Relaxed structures from a DFT study of interstitial O near the interface of Si4O5N2 on Si(001)

They can include metastable forms and reference structures, such as a clean host or a free molecule. Learned potentials proposed many of the starting structures, and made any amorphous part.

A periodic cell (H6N22O55Si154), relaxed in r2SCAN:
237
Lattice="11.5491 0 0 0 11.5491 0 -0.5436 -0.5228 28.8671" pbc="T T T"
O 10.887 7.336 0.138
Si 9.328 3.563 0.186
O 3.303 11.344 0.32
O 0.411 11.374 0.286
Si 10.318 11.424 0.501
O 5.124 6.03 0.59
Si 4.945 11.256 0.618
Si 2.117 3.609 0.705
Si 4.566 7.547 0.659
Si 5.098 3.276 0.802
Si 2.269 7.617 1.023
Si 9.471 7.578 1.009
O 9.904 4.751 1.097
Si 1.85 11.381 1.121
Si 9.542 1.762 1.756
O 5.545 8.072 1.854
Si 5.47 5.226 2.016
Si 9.575 9.659 1.973
Si 5.461 1.467 2.126
Si 1.802 5.579 2.078
Si 1.832 1.85 2.251
Si 5.541 9.671 2.281
Si 9.514 5.75 2.355
Si 1.827 9.455 2.383
Si 7.575 1.728 3.227
Si 11.33 1.909 3.385
Si 7.428 5.585 3.377
Si 7.626 9.669 3.383
Si 3.68 5.584 3.523
Si 11.355 9.502 3.531
Si 3.692 1.738 3.643
Si -0.064 5.676 3.569
Si 3.7 9.589 3.742
Si 7.512 3.649 4.719
Si 7.529 7.608 4.681
Si 7.583 -0.048 4.806
Si 11.361 -0.046 4.78
Si 3.709 3.703 4.922
Si 11.385 3.734 4.872
Si 3.724 7.539 4.884
Si 11.402 7.597 4.905
Si 3.645 -0.086 5.062
Si 5.666 -0.106 6.221
Si 9.476 -0.083 6.188
Si 1.756 3.697 6.245
Si 5.66 3.681 6.209
Si 9.419 3.716 6.166
Si 1.786 7.584 6.237
Si 5.674 7.57 6.177
Si 9.414 7.561 6.154
Si 1.668 -0.084 6.257
Si 5.663 5.638 7.546
Si 9.425 5.646 7.543
Si 5.637 9.496 7.549
Si 9.444 9.507 7.518
Si 1.735 1.801 7.624
Si 5.637 1.781 7.595
Si 9.459 1.81 7.574
Si 1.756 5.647 7.585
Si 1.731 9.52 7.564
Si 3.693 1.766 8.926
Si 7.543 1.772 8.948
Si 3.712 5.644 8.915
Si 11.361 5.645 8.928
Si 3.673 9.52 8.882
Si 7.545 9.509 8.92
Si 11.363 9.502 8.909
Si 11.37 1.792 8.961
Si 7.541 5.643 8.952
Si 3.676 -0.151 10.294
Si -0.17 -0.148 10.317
Si 7.529 -0.144 10.329
Si -0.171 3.708 10.296
Si 3.694 3.69 10.264
Si 7.527 3.694 10.277
Si -0.171 7.6 10.274
Si 3.669 7.609 10.253
Si 7.537 7.595 10.282
Si 1.776 3.666 11.635
Si 5.605 3.693 11.632
Si 9.44 3.652 11.619
Si 9.466 7.615 11.632
Si 5.589 7.668 11.612
Si 1.771 -0.163 11.687
Si 5.574 -0.149 11.673
Si 9.461 -0.146 11.689
Si 1.753 7.568 11.653
Si 9.481 5.62 12.842
Si 5.541 5.701 12.849
Si 5.569 1.767 13.022
Si 1.757 5.593 12.961
Si 1.75 1.761 13.06
Si 9.445 1.769 13.059
Si 1.805 9.469 13.08
Si 5.619 9.529 13.115
Si 9.451 9.501 13.079
Si 7.518 5.776 14.046
Si -0.214 5.437 14.246
Si 3.696 5.672 14.307
Si -0.183 1.709 14.441
Si 7.482 1.725 14.387
Si 3.678 1.814 14.437
Si -0.151 9.422 14.402
Si 3.713 9.461 14.527
Si 7.558 9.626 14.52
Si 7.325 3.857 15.288
Si -0.129 7.36 15.525
Si 7.526 7.549 15.593
Si 3.611 3.806 15.748
Si -0.19 -0.235 15.815
Si 3.736 -0.1 15.816
Si -0.267 3.61 15.835
Si 3.731 7.471 15.868
Si 7.618 -0.015 16.064
Si 9.061 3.847 16.751
Si 5.621 4.441 16.804
Si 9.481 7.074 16.772
Si 5.772 6.795 16.944
Si 1.683 6.861 16.915
Si 1.747 0.182 17.017
H 1.73 1.68 17.03
Si 1.7 4.36 17.065
Si 5.575 -0.048 17.318
N 9.275 5.418 17.406
Si 9.672 -0.05 17.488
O 8.299 2.75 17.789
O 1.367 7.815 18.22
O 5.355 10.1 18.211
N 5.643 1.334 18.441
O 6.038 3.946 18.352
N 9.759 7.618 18.413
O 6.261 6.974 18.505
O 9.455 10.215 18.459
O 10.226 1.088 18.565
Si 6.896 2.589 18.618
O 1.977 3.7 18.552
Si 9.681 5.991 18.944
Si 1.837 -0.067 19.346
Si 9.371 8.917 19.419
O 11.11 5.42 19.455
N 3.551 -0.12 19.618
O 3.409 8.645 19.561
Si 4.418 9.922 19.553
Si 1.799 8.351 19.674
Si 4.529 1.305 19.802
Si 7.114 7.05 19.884
N 1.036 1.47 19.952
Si 1.909 3.024 20.031
N 7.785 8.649 20.018
N 1.17 9.968 20.005
Si 10.863 1.292 20.064
O 7.393 2.305 20.123
N 8.456 5.905 20.114
N 3.47 2.509 20.578
O 1.332 7.085 20.672
O 7.548 -0.318 20.816
Si 0.419 5.684 20.815
O 10.363 8.997 20.751
O 5.399 9.689 20.816
O 10.134 2.471 20.913
H 6.119 6.823 20.932
O 10.63 -0.034 20.958
O 1.301 4.277 20.972
Si 7.003 9.727 21.075
Si 7.035 1.168 21.248
Si -0.091 10.144 21.162
N 5.353 1.142 21.358
Si 8.978 5.625 21.721
N 10.711 5.848 22.019
H 2.882 0.5 22.087
Si 3.858 1.593 22.081
O 8.59 4.137 22.216
Si 9.233 2.66 22.274
O 7.985 1.63 22.472
O 8.063 6.673 22.555
O 7.298 9.252 22.61
O 0.62 10.222 22.625
Si 7.205 7.798 23.323
O 5.614 7.416 23.376
O 10.156 2.476 23.578
O 3.909 2.026 23.654
Si 10.908 6.158 23.705
H 1.143 4.671 23.754
O 10.75 7.75 24.021
Si 1.031 10.797 24.109
H 7.01 4.378 24.343
N 0.806 5.458 24.296
O 2.517 -0.127 24.375
O 0.023 0.455 24.42
O 3.193 8.068 24.359
O 9.604 5.533 24.469
Si 4.684 7.513 24.697
Si 3.562 1.004 24.916
Si 10.575 1.622 24.88
N 7.81 7.736 24.927
N 0.858 9.438 25.131
N 7.056 4.944 25.179
Si 8.338 6.068 25.334
Si 10.873 8.724 25.319
O 4.914 0.256 25.402
O 4.559 6.038 25.398
O 9.773 9.894 25.436
O 9.311 0.921 25.623
Si 2.162 8.448 25.573
O -0.185 2.657 25.844
N 5.362 8.636 25.815
Si 1.265 5.505 25.958
Si 7.048 8.838 26.033
N 7.281 10.566 26.022
O 3.01 1.899 26.149
Si 5.685 5.145 26.183
O 1.76 7.02 26.236
Si 8.918 11.022 26.244
O 2.387 4.413 26.365
Si 5.925 -0.083 26.642
O 10.839 7.837 26.663
O 2.925 9.325 26.687
N 5.024 3.673 26.783
Si 3.336 3.266 27
N -0.1 5.169 26.982
N 8.807 6.118 26.968
Si -0.446 3.484 27.213
Si 4.439 9.101 27.174
O 6.463 1.307 27.287
O 6.251 6.026 27.437
Si 10.403 6.463 27.419
O 7.427 8.376 27.551
O 9.617 3.07 27.667
O 9.222 10.996 27.84
Si 5.987 2.743 27.912
N 5.082 10.546 27.869
Si 7.583 6.792 27.97
O 4.402 7.897 28.235
O 0.484 2.892 28.387
O 7.308 3.453 28.515
H 1.182 7.301 28.538
N 3.079 3.002 28.715

A periodic cell (H6N22O55Si154), relaxed in r2SCAN:
237
Lattice="11.5491 0 0 0 11.5491 0 -0.5436 -0.5228 28.8671" pbc="T T T"
O 10.916 7.237 0.163
Si 9.296 3.53 0.299
O 0.412 11.307 0.26
O 3.308 11.308 0.299
Si 10.318 11.348 0.484
Si 2.285 3.547 0.624
O 5.191 6.022 0.632
Si 4.95 11.236 0.595
Si 4.576 7.516 0.672
Si 5.339 3.344 0.792
Si 9.484 7.482 1.004
Si 2.276 7.576 1.021
Si 1.853 11.334 1.095
O 8.825 4.523 1.46
Si 9.584 1.679 1.758
O 5.566 8.091 1.832
Si 1.803 5.51 2.014
Si 9.561 9.584 1.955
Si 5.522 1.477 2.072
Si 5.527 5.262 2.089
Si 1.863 1.821 2.192
Si 5.532 9.678 2.286
Si 1.825 9.42 2.376
Si 9.303 5.742 2.455
Si 7.603 1.738 3.233
Si 11.37 1.874 3.362
Si 7.614 9.688 3.393
Si 3.655 5.561 3.509
Si 11.419 5.577 3.45
Si 11.345 9.465 3.511
Si 3.729 1.736 3.585
Si 7.322 5.743 3.599
Si 3.691 9.573 3.74
Si 7.507 3.675 4.736
Si 11.371 -0.077 4.762
Si 7.591 -0.026 4.814
Si 11.379 3.702 4.849
Si 11.357 7.522 4.83
Si 7.459 7.726 4.82
Si 3.705 3.682 4.905
Si 3.694 7.523 4.881
Si 3.654 -0.078 5.029
Si 1.677 -0.091 6.236
Si 5.66 -0.099 6.218
Si 9.488 -0.083 6.184
Si 1.749 3.684 6.227
Si 5.648 3.68 6.213
Si 9.421 3.712 6.165
Si 1.736 7.555 6.199
Si 5.597 7.611 6.249
Si 9.412 7.568 6.168
Si 9.421 5.644 7.544
Si 1.712 9.504 7.534
Si 9.453 9.514 7.526
Si 1.725 1.792 7.612
Si 5.624 1.784 7.599
Si 9.459 1.808 7.574
Si 1.745 5.634 7.571
Si 5.646 5.639 7.556
Si 5.595 9.532 7.59
Si 3.677 1.767 8.926
Si 7.538 1.771 8.945
Si 3.694 5.643 8.917
Si 11.357 5.643 8.926
Si 3.632 9.53 8.896
Si 7.537 9.513 8.917
Si 11.365 9.511 8.913
Si 11.368 1.792 8.962
Si 7.533 5.641 8.951
Si -0.171 -0.142 10.323
Si 3.65 -0.142 10.304
Si 7.524 -0.143 10.329
Si -0.173 3.709 10.297
Si 3.682 3.691 10.265
Si 7.522 3.693 10.279
Si -0.17 7.602 10.27
Si 3.657 7.611 10.254
Si 7.532 7.597 10.279
Si 1.77 3.669 11.642
Si 5.596 3.695 11.632
Si 9.437 3.654 11.62
Si 9.464 7.617 11.627
Si 5.582 7.671 11.608
Si 1.759 -0.152 11.704
Si 5.563 -0.148 11.669
Si 9.456 -0.142 11.689
Si 1.747 7.571 11.658
Si 9.48 5.624 12.842
Si 5.535 5.706 12.848
Si 5.561 1.769 13.023
Si 1.755 5.597 12.966
Si 1.744 1.77 13.072
Si 9.443 1.772 13.062
Si 1.802 9.472 13.084
Si 5.613 9.531 13.113
Si 9.449 9.502 13.076
Si 7.514 5.781 14.043
Si -0.215 5.443 14.251
Si 3.693 5.679 14.312
Si -0.186 1.715 14.449
Si 7.478 1.73 14.385
Si 3.673 1.818 14.446
Si -0.154 9.424 14.402
Si 3.712 9.463 14.531
Si 7.555 9.629 14.515
Si 7.325 3.864 15.287
Si -0.127 7.367 15.529
Si 7.524 7.553 15.592
Si -0.188 -0.234 15.815
Si 3.733 -0.1 15.822
Si -0.266 3.617 15.84
Si 3.611 3.813 15.752
Si 3.731 7.477 15.879
Si 7.619 -0.013 16.059
Si 9.064 3.857 16.747
Si 5.622 4.444 16.807
Si 9.483 7.083 16.771
Si 5.776 6.797 16.95
Si 1.68 6.879 16.932
Si 1.744 0.169 17.032
H 1.728 1.667 17.052
Si 1.701 4.371 17.071
Si 5.579 -0.048 17.315
N 9.284 5.427 17.405
Si 9.675 -0.042 17.482
O 8.302 2.758 17.78
O 1.361 7.842 18.233
O 5.366 10.102 18.215
N 5.649 1.337 18.433
O 6.042 3.948 18.354
N 9.769 7.628 18.412
O 10.236 1.115 18.538
O 6.278 6.965 18.509
O 9.461 10.229 18.464
Si 6.902 2.591 18.611
O 1.983 3.697 18.552
Si 9.702 5.999 18.94
Si 1.842 -0.068 19.368
O 11.136 5.432 19.446
Si 9.376 8.926 19.419
N 3.559 -0.117 19.617
O 3.413 8.655 19.563
Si 4.428 9.926 19.556
Si 1.804 8.363 19.692
Si 4.539 1.308 19.795
Si 7.135 7.041 19.886
Si 10.865 1.311 20.042
N 1.043 1.473 19.957
Si 1.922 3.023 20.031
N 7.792 8.646 20.016
O 7.41 2.297 20.111
N 8.485 5.902 20.114
N 1.183 9.977 20.064
N 3.482 2.508 20.576
O 1.356 7.086 20.679
O 7.557 -0.325 20.815
Si 0.444 5.685 20.809
O 10.362 9.007 20.758
O 5.407 9.687 20.82
O 10.594 -0.023 20.905
O 10.152 2.485 20.913
H 6.144 6.805 20.936
O 1.324 4.28 20.972
Si 7.013 9.721 21.078
Si 7.048 1.163 21.238
Si -0.118 10.175 21.179
N 5.368 1.142 21.346
Si 9.014 5.621 21.72
N 10.748 5.844 22.018
H 2.901 0.495 22.081
Si 3.877 1.588 22.076
O 8.618 4.135 22.223
Si 9.249 2.653 22.275
O 7.994 1.631 22.462
O 8.107 6.673 22.548
O 7.32 9.244 22.61
O 0.5 10.345 22.676
O 5.645 7.399 23.349
Si 7.234 7.785 23.316
O 10.157 2.431 23.587
O 3.939 2.012 23.651
H 1.279 4.709 23.698
Si 10.964 6.124 23.707
O 10.796 7.706 24.07
Si 0.968 10.861 24.165
O 2.467 -0.085 24.345
H 7.09 4.356 24.287
N 0.867 5.422 24.286
O 3.222 8.058 24.309
O 9.659 5.489 24.451
O 0.012 0.517 24.647
Si 4.7 7.473 24.661
Si 3.562 0.984 24.901
N 7.84 7.699 24.918
Si 10.446 1.634 24.96
N 7.115 4.922 25.124
N 0.865 9.449 25.12
O 4.601 5.986 25.34
Si 8.396 6.038 25.308
Si 10.896 8.713 25.344
O 4.866 0.136 25.352
O 9.779 9.873 25.429
Si 2.189 8.467 25.517
O 9.161 0.877 25.597
N 5.368 8.556 25.815
Si 1.367 5.511 25.937
O 10.947 2.731 26.026
Si 7.05 8.761 26.034
N 7.254 10.479 26.005
O 3.051 1.886 26.145
Si 5.741 5.103 26.12
O 1.816 7.04 26.191
Si 8.873 10.964 26.235
O 2.496 4.425 26.348
Si 5.871 -0.2 26.597
O 2.949 9.332 26.637
N 5.109 3.617 26.701
O 10.875 7.873 26.722
N 8.879 6.093 26.939
Si 3.425 3.249 26.984
N 0.031 5.225 26.991
Si 4.433 9.022 27.164
O 6.34 1.182 27.25
Si -0.326 3.586 27.359
O 6.306 5.947 27.404
Si 10.467 6.461 27.423
O 7.441 8.308 27.55
Si 6.128 2.694 27.783
O 9.208 10.961 27.828
Si 7.631 6.724 27.946
N 5.084 10.447 27.862
O 7.66 3.166 27.97
O 0.868 2.82 28.123
O 4.352 7.802 28.196
O 10.068 3.602 28.469
H 1.226 7.297 28.527
N 3.298 3.006 28.721

A periodic cell (H6N22O55Si154, charge +2), relaxed in r2SCAN:
237
Lattice="11.5491 0 0 0 11.5491 0 -0.5436 -0.5228 28.8671" pbc="T T T"
O 10.928 7.271 0.164
O 6.556 3.239 0.307
O 0.362 11.35 0.293
O 3.281 11.331 0.306
Si 9.332 3.822 0.395
Si 10.262 11.41 0.46
Si 2.26 3.539 0.582
Si 4.582 7.518 0.646
Si 4.928 11.278 0.573
O 5.171 6.004 0.665
Si 9.468 7.435 0.972
Si 2.268 7.581 0.976
Si 5.134 3.327 1.072
Si 1.818 11.348 1.088
Si 9.48 1.79 1.755
O 5.53 8.094 1.845
Si 9.517 9.568 1.94
Si 1.739 5.516 1.972
Si 9.26 5.474 2.139
Si 5.409 1.399 2.232
Si 1.789 1.837 2.201
Si 5.366 5.322 2.19
Si 5.504 9.685 2.283
Si 1.786 9.407 2.353
Si 7.538 1.712 3.263
Si 11.313 5.524 3.342
Si 11.286 1.864 3.354
Si 7.351 5.606 3.445
Si 7.59 9.66 3.384
Si 3.512 5.601 3.549
Si 11.302 9.456 3.485
Si 3.6 1.719 3.658
Si 3.639 9.58 3.723
Si 7.457 3.643 4.743
Si 7.467 7.623 4.709
Si 7.559 -0.067 4.825
Si 11.326 3.7 4.827
Si 11.305 7.474 4.764
Si 11.322 11.448 4.76
Si 3.635 3.699 4.929
Si 3.63 7.546 4.902
Si 3.587 11.432 5.075
Si 9.377 7.536 6.122
Si 9.447 -0.106 6.191
Si 1.681 3.685 6.229
Si 5.596 3.673 6.209
Si 9.38 3.696 6.153
Si 1.661 7.541 6.182
Si 5.597 7.559 6.175
Si 5.622 11.429 6.215
Si 1.604 -0.113 6.257
Si 5.605 5.629 7.543
Si 9.389 5.629 7.525
Si 1.659 9.473 7.541
Si 5.58 9.484 7.546
Si 9.419 9.477 7.503
Si 1.682 1.785 7.611
Si 5.587 1.771 7.59
Si 9.428 1.795 7.567
Si 1.698 5.63 7.57
Si 3.642 1.753 8.915
Si 7.505 1.761 8.932
Si 3.658 5.636 8.902
Si 7.501 5.634 8.93
Si 11.315 5.637 8.921
Si 3.612 9.495 8.862
Si 7.507 9.491 8.897
Si 11.313 9.491 8.912
Si 11.328 1.781 8.961
Si 3.654 3.682 10.249
Si 3.632 7.594 10.243
Si 3.632 -0.167 10.276
Si 7.5 -0.157 10.306
Si 11.351 -0.157 10.311
Si 7.495 3.688 10.26
Si 11.351 3.702 10.287
Si 7.504 7.582 10.263
Si 11.35 7.585 10.268
Si 9.41 3.647 11.608
Si 1.746 3.664 11.632
Si 5.572 3.689 11.616
Si 9.434 7.611 11.62
Si 5.56 7.662 11.599
Si 1.739 -0.169 11.685
Si 5.543 -0.16 11.653
Si 9.429 -0.153 11.673
Si 1.724 7.566 11.65
Si 9.463 5.617 12.829
Si 5.512 5.697 12.835
Si 1.734 1.758 13.05
Si 5.546 1.764 13.004
Si 9.428 1.761 13.042
Si 1.742 5.594 12.952
Si 1.791 9.464 13.076
Si 5.598 9.524 13.099
Si 9.431 9.497 13.063
Si 7.497 5.778 14.038
Si -0.229 5.442 14.244
Si 3.678 5.679 14.311
Si -0.198 1.708 14.436
Si 7.468 1.725 14.377
Si 3.659 1.812 14.436
Si -0.171 9.424 14.395
Si 3.701 9.462 14.527
Si 7.541 9.627 14.509
Si 7.314 3.86 15.275
Si -0.127 7.366 15.519
Si 7.519 7.551 15.582
Si 3.606 3.808 15.739
Si -0.184 -0.236 15.804
Si 3.729 -0.101 15.817
Si -0.263 3.616 15.82
Si 3.73 7.479 15.876
Si 7.618 -0.015 16.049
Si 9.062 3.859 16.744
Si 5.619 4.445 16.805
Si 9.483 7.083 16.774
Si 1.676 6.889 16.939
Si 1.743 0.164 17.037
H 1.715 1.663 17.035
Si 5.779 6.8 16.958
Si 1.702 4.372 17.071
Si 5.58 -0.045 17.315
N 9.293 5.426 17.4
Si 9.687 -0.037 17.485
O 8.302 2.756 17.76
O 1.36 7.86 18.229
O 5.369 10.102 18.2
O 6.048 3.947 18.341
N 5.657 1.339 18.425
N 9.779 7.631 18.404
O 10.248 1.126 18.525
O 1.987 3.691 18.539
O 6.3 6.961 18.505
O 9.478 10.229 18.453
Si 6.908 2.591 18.608
Si 9.717 6.002 18.943
Si 1.854 -0.065 19.381
O 11.154 5.441 19.44
Si 9.393 8.931 19.421
O 3.422 8.659 19.546
N 3.572 -0.113 19.609
Si 4.438 9.928 19.55
Si 1.814 8.372 19.694
Si 4.552 1.311 19.797
Si 7.154 7.047 19.89
Si 10.876 1.321 20.036
N 1.055 1.476 19.951
Si 1.937 3.026 20.028
N 7.807 8.653 20.008
O 7.425 2.305 20.102
N 8.507 5.911 20.119
N 1.198 9.985 20.081
N 3.497 2.515 20.567
O 1.375 7.09 20.672
O 7.57 -0.313 20.8
Si 0.466 5.689 20.805
O 10.379 9.016 20.759
O 5.422 9.691 20.808
O 10.597 -0.015 20.889
O 10.168 2.501 20.899
H 6.159 6.811 20.936
O 1.345 4.286 20.961
Si 7.027 9.733 21.069
Si 7.068 1.174 21.236
Si -0.108 10.193 21.192
N 5.386 1.155 21.344
Si 9.044 5.63 21.727
N 10.782 5.847 22.026
H 2.924 0.515 22.089
Si 3.897 1.609 22.076
O 8.64 4.147 22.225
Si 9.275 2.666 22.27
O 8.022 1.64 22.454
O 8.132 6.683 22.549
O 7.339 9.258 22.599
O 0.498 10.399 22.693
Si 7.257 7.8 23.304
O 5.667 7.418 23.35
O 3.959 2.052 23.647
O 10.197 2.45 23.573
H 1.381 4.755 23.701
Si 11.013 6.118 23.718
O 10.852 7.701 24.086
Si 0.987 10.906 24.182
H 7.093 4.4 24.284
N 0.911 5.405 24.317
O 3.246 8.094 24.313
O 2.49 -0.04 24.362
O 9.695 5.495 24.452
O 0.051 0.568 24.699
Si 4.721 7.504 24.658
Si 3.593 1.026 24.898
N 7.867 7.717 24.906
Si 10.454 1.67 24.961
N 7.144 4.947 25.133
N 0.896 9.482 25.128
O 4.9 0.177 25.34
O 4.62 6.014 25.342
Si 8.433 6.06 25.295
Si 10.935 8.731 25.342
O 9.809 9.884 25.417
O 9.161 0.89 25.544
Si 2.219 8.498 25.526
N 5.395 8.583 25.817
Si 1.425 5.526 25.964
Si 7.08 8.788 26.007
N 7.278 10.496 25.963
O 10.858 2.777 26.062
Si 5.77 5.157 26.123
O 3.13 1.929 26.164
O 1.858 7.065 26.201
Si 8.894 10.985 26.192
O 2.58 4.473 26.434
Si 5.935 -0.14 26.556
O 10.918 7.908 26.735
O 2.98 9.362 26.652
N 5.199 3.657 26.755
N 8.914 6.131 26.928
Si 3.51 3.268 27.024
N 0.07 5.249 27.007
O 6.531 1.254 27.097
Si 4.473 9.075 27.161
Si -0.308 3.613 27.375
O 6.324 6.012 27.405
Si 10.502 6.495 27.419
O 7.482 8.366 27.531
Si 6.418 2.768 27.617
O 7.917 3.351 27.849
O 9.204 11.004 27.796
Si 7.661 6.783 27.914
N 5.108 10.538 27.854
O 0.93 2.806 28.04
O 4.405 7.868 28.222
H 1.216 7.335 28.491
O 10.242 3.633 28.642
N 3.321 2.971 28.767

A periodic cell (H6N22O55Si154), relaxed in r2SCAN:
237
Lattice="11.5491 0 0 0 11.5491 0 -0.5436 -0.5228 28.8671" pbc="T T T"
O 7.568 3.646 0.086
O 10.864 7.246 0.133
O 0.388 11.339 0.291
O 3.297 11.334 0.322
Si 10.29 11.387 0.484
Si 9.137 3.747 0.633
O 5.166 5.973 0.635
Si 4.567 7.481 0.638
Si 4.937 11.19 0.567
Si 2.094 3.568 0.715
Si 9.413 7.41 0.949
Si 2.262 7.57 0.993
Si 4.969 3.343 1.086
Si 1.835 11.342 1.107
Si 9.595 1.742 1.845
O 5.505 8.031 1.863
Si 9.538 9.539 1.929
Si 5.619 1.411 2.017
Si 5.439 5.319 2.149
Si 1.76 5.546 2.058
Si 1.814 1.81 2.245
Si 9.34 5.497 2.209
Si 5.516 9.631 2.276
Si 1.811 9.41 2.36
Si 7.628 1.709 3.285
Si 11.358 5.558 3.432
Si 7.61 9.64 3.37
Si 3.752 1.794 3.534
Si 11.357 1.836 3.451
Si 7.4 5.604 3.464
Si 11.325 9.443 3.492
Si 3.591 5.616 3.564
Si 3.676 9.583 3.724
Si 7.487 7.621 4.72
Si 7.582 -0.087 4.818
Si 7.496 3.64 4.756
Si 11.336 7.502 4.812
Si 11.363 11.424 4.789
Si 3.705 3.705 4.913
Si 11.372 3.704 4.866
Si 3.677 7.564 4.911
Si 3.675 -0.054 4.991
Si 9.398 7.542 6.147
Si 1.694 -0.085 6.219
Si 5.659 -0.113 6.215
Si 9.477 -0.112 6.196
Si 1.745 3.688 6.234
Si 5.641 3.678 6.227
Si 9.417 3.7 6.178
Si 1.71 7.553 6.2
Si 5.631 7.571 6.199
Si 9.415 5.636 7.546
Si 1.72 9.506 7.526
Si 9.44 9.485 7.521
Si 1.723 1.789 7.609
Si 5.622 1.771 7.598
Si 9.451 1.79 7.575
Si 1.745 5.638 7.577
Si 5.644 5.637 7.559
Si 5.609 9.497 7.559
Si 3.675 1.76 8.923
Si 7.533 1.767 8.948
Si 3.694 5.644 8.921
Si 11.354 5.641 8.926
Si 3.645 9.507 8.878
Si 7.533 9.505 8.916
Si 11.363 9.511 8.899
Si 11.364 1.786 8.959
Si 7.53 5.641 8.955
Si 3.656 -0.157 10.29
Si -0.175 -0.147 10.319
Si 7.521 -0.148 10.329
Si -0.175 3.706 10.293
Si 3.683 3.686 10.262
Si 7.519 3.692 10.279
Si -0.166 7.605 10.265
Si 3.66 7.607 10.26
Si 7.528 7.596 10.284
Si 1.77 3.671 11.636
Si 5.596 3.697 11.632
Si 9.437 3.656 11.617
Si 9.467 7.624 11.624
Si 5.582 7.673 11.616
Si 1.762 -0.158 11.693
Si 5.562 -0.147 11.669
Si 9.455 -0.141 11.689
Si 1.747 7.573 11.659
Si 9.483 5.629 12.838
Si 5.537 5.708 12.852
Si 5.562 1.772 13.022
Si 1.755 5.599 12.965
Si 1.744 1.77 13.062
Si 9.444 1.776 13.06
Si 1.804 9.476 13.086
Si 5.614 9.537 13.118
Si 9.449 9.508 13.079
Si 7.518 5.79 14.042
Si -0.214 5.447 14.25
Si 3.693 5.689 14.313
Si -0.183 1.721 14.446
Si 7.481 1.739 14.385
Si 3.671 1.829 14.439
Si -0.153 9.433 14.404
Si 3.713 9.475 14.537
Si 7.556 9.641 14.521
Si 7.33 3.874 15.287
Si -0.126 7.373 15.525
Si 7.529 7.562 15.592
Si 3.611 3.823 15.75
Si -0.184 -0.224 15.816
Si 3.732 -0.08 15.821
Si -0.263 3.624 15.842
Si 3.734 7.487 15.882
Si 7.623 0.005 16.065
Si 9.066 3.868 16.754
Si 5.624 4.457 16.802
Si 9.487 7.095 16.776
Si 1.68 6.893 16.933
Si 1.746 0.183 17.036
H 1.724 1.681 17.042
Si 5.784 6.811 16.956
Si 1.705 4.381 17.076
Si 5.578 -0.017 17.316
N 9.292 5.439 17.405
Si 9.684 -0.025 17.49
O 8.301 2.77 17.784
O 1.353 7.868 18.22
O 5.354 10.122 18.186
O 6.041 3.965 18.347
N 5.652 1.354 18.448
N 9.777 7.643 18.41
O 10.243 1.128 18.547
O 6.294 6.979 18.507
O 9.478 10.241 18.46
Si 6.901 2.611 18.621
O 1.996 3.703 18.551
Si 9.71 6.013 18.944
Si 1.845 -0.047 19.375
O 11.149 5.45 19.44
Si 9.386 8.942 19.423
O 3.413 8.676 19.529
Si 4.424 9.948 19.533
N 3.562 -0.093 19.614
Si 1.807 8.384 19.681
Si 4.543 1.326 19.819
Si 7.147 7.064 19.893
N 1.048 1.491 19.959
Si 1.931 3.04 20.038
N 7.797 8.675 20.006
Si 10.871 1.326 20.055
O 7.401 2.337 20.124
N 8.495 5.921 20.115
N 1.19 9.996 20.065
N 3.485 2.526 20.593
O 1.373 7.104 20.662
O 7.555 -0.287 20.8
Si 0.457 5.707 20.805
O 10.375 9.025 20.759
O 5.406 9.717 20.787
O 10.611 -0.006 20.923
O 10.157 2.506 20.911
H 6.146 6.829 20.933
O 1.335 4.301 20.966
Si 7.007 9.756 21.061
Si -0.102 10.189 21.194
Si 7.054 1.197 21.252
N 5.371 1.167 21.372
Si 9.03 5.672 21.732
N 10.776 5.878 22.016
H 2.91 0.516 22.1
Si 3.879 1.615 22.105
O 8.652 4.178 22.226
Si 9.265 2.69 22.283
O 8.01 1.666 22.465
O 8.154 6.793 22.495
O 7.268 9.288 22.592
O 0.534 10.346 22.686
Si 7.196 7.82 23.297
O 5.615 7.426 23.353
O 10.186 2.448 23.582
O 3.914 2.045 23.682
H 1.296 4.704 23.742
Si 10.989 6.145 23.71
O 10.842 7.731 24.069
Si 1.003 10.856 24.184
H 7.349 4.4 24.332
N 0.848 5.391 24.334
O 2.504 -0.087 24.38
O 9.661 5.551 24.427
O 3.217 7.929 24.381
O 0.036 0.518 24.641
N 7.013 5.281 24.706
Si 4.718 7.344 24.709
Si 3.55 1.026 24.944
N 7.874 7.838 24.873
Si 10.465 1.637 24.951
N 0.899 9.443 25.14
Si 8.37 6.166 25.206
Si 10.913 8.737 25.346
O 4.896 0.262 25.426
O 4.654 5.883 25.416
O 9.808 9.91 25.441
O 9.17 0.891 25.576
Si 2.184 8.396 25.554
N 5.369 8.54 25.798
O 10.977 2.706 26.041
Si 1.286 5.463 26.005
Si 7.039 8.813 26.008
N 7.25 10.53 26.016
Si 5.948 4.932 26.078
O 2.976 1.89 26.192
Si 8.88 10.99 26.227
O 1.74 6.997 26.257
O 7.36 3.609 26.374
O 2.389 4.389 26.5
Si 5.901 -0.136 26.647
O 10.871 7.907 26.73
O 2.942 9.262 26.684
N 5.012 3.608 26.893
N 8.836 6.174 26.855
N -0.097 5.196 27.018
Si 3.376 3.232 27.061
Si 4.456 9.004 27.143
O 6.41 1.193 27.406
Si 6.477 2.815 27.391
Si 10.971 3.583 27.388
O 6.307 5.929 27.372
Si 10.403 6.497 27.385
O 7.412 8.351 27.534
O 9.203 11.008 27.831
Si 7.59 6.752 27.876
N 5.074 10.455 27.85
O 9.593 3.501 28.24
O 4.422 7.822 28.23
O 0.524 2.873 28.349
H 1.166 7.28 28.519
N 3.139 2.935 28.812
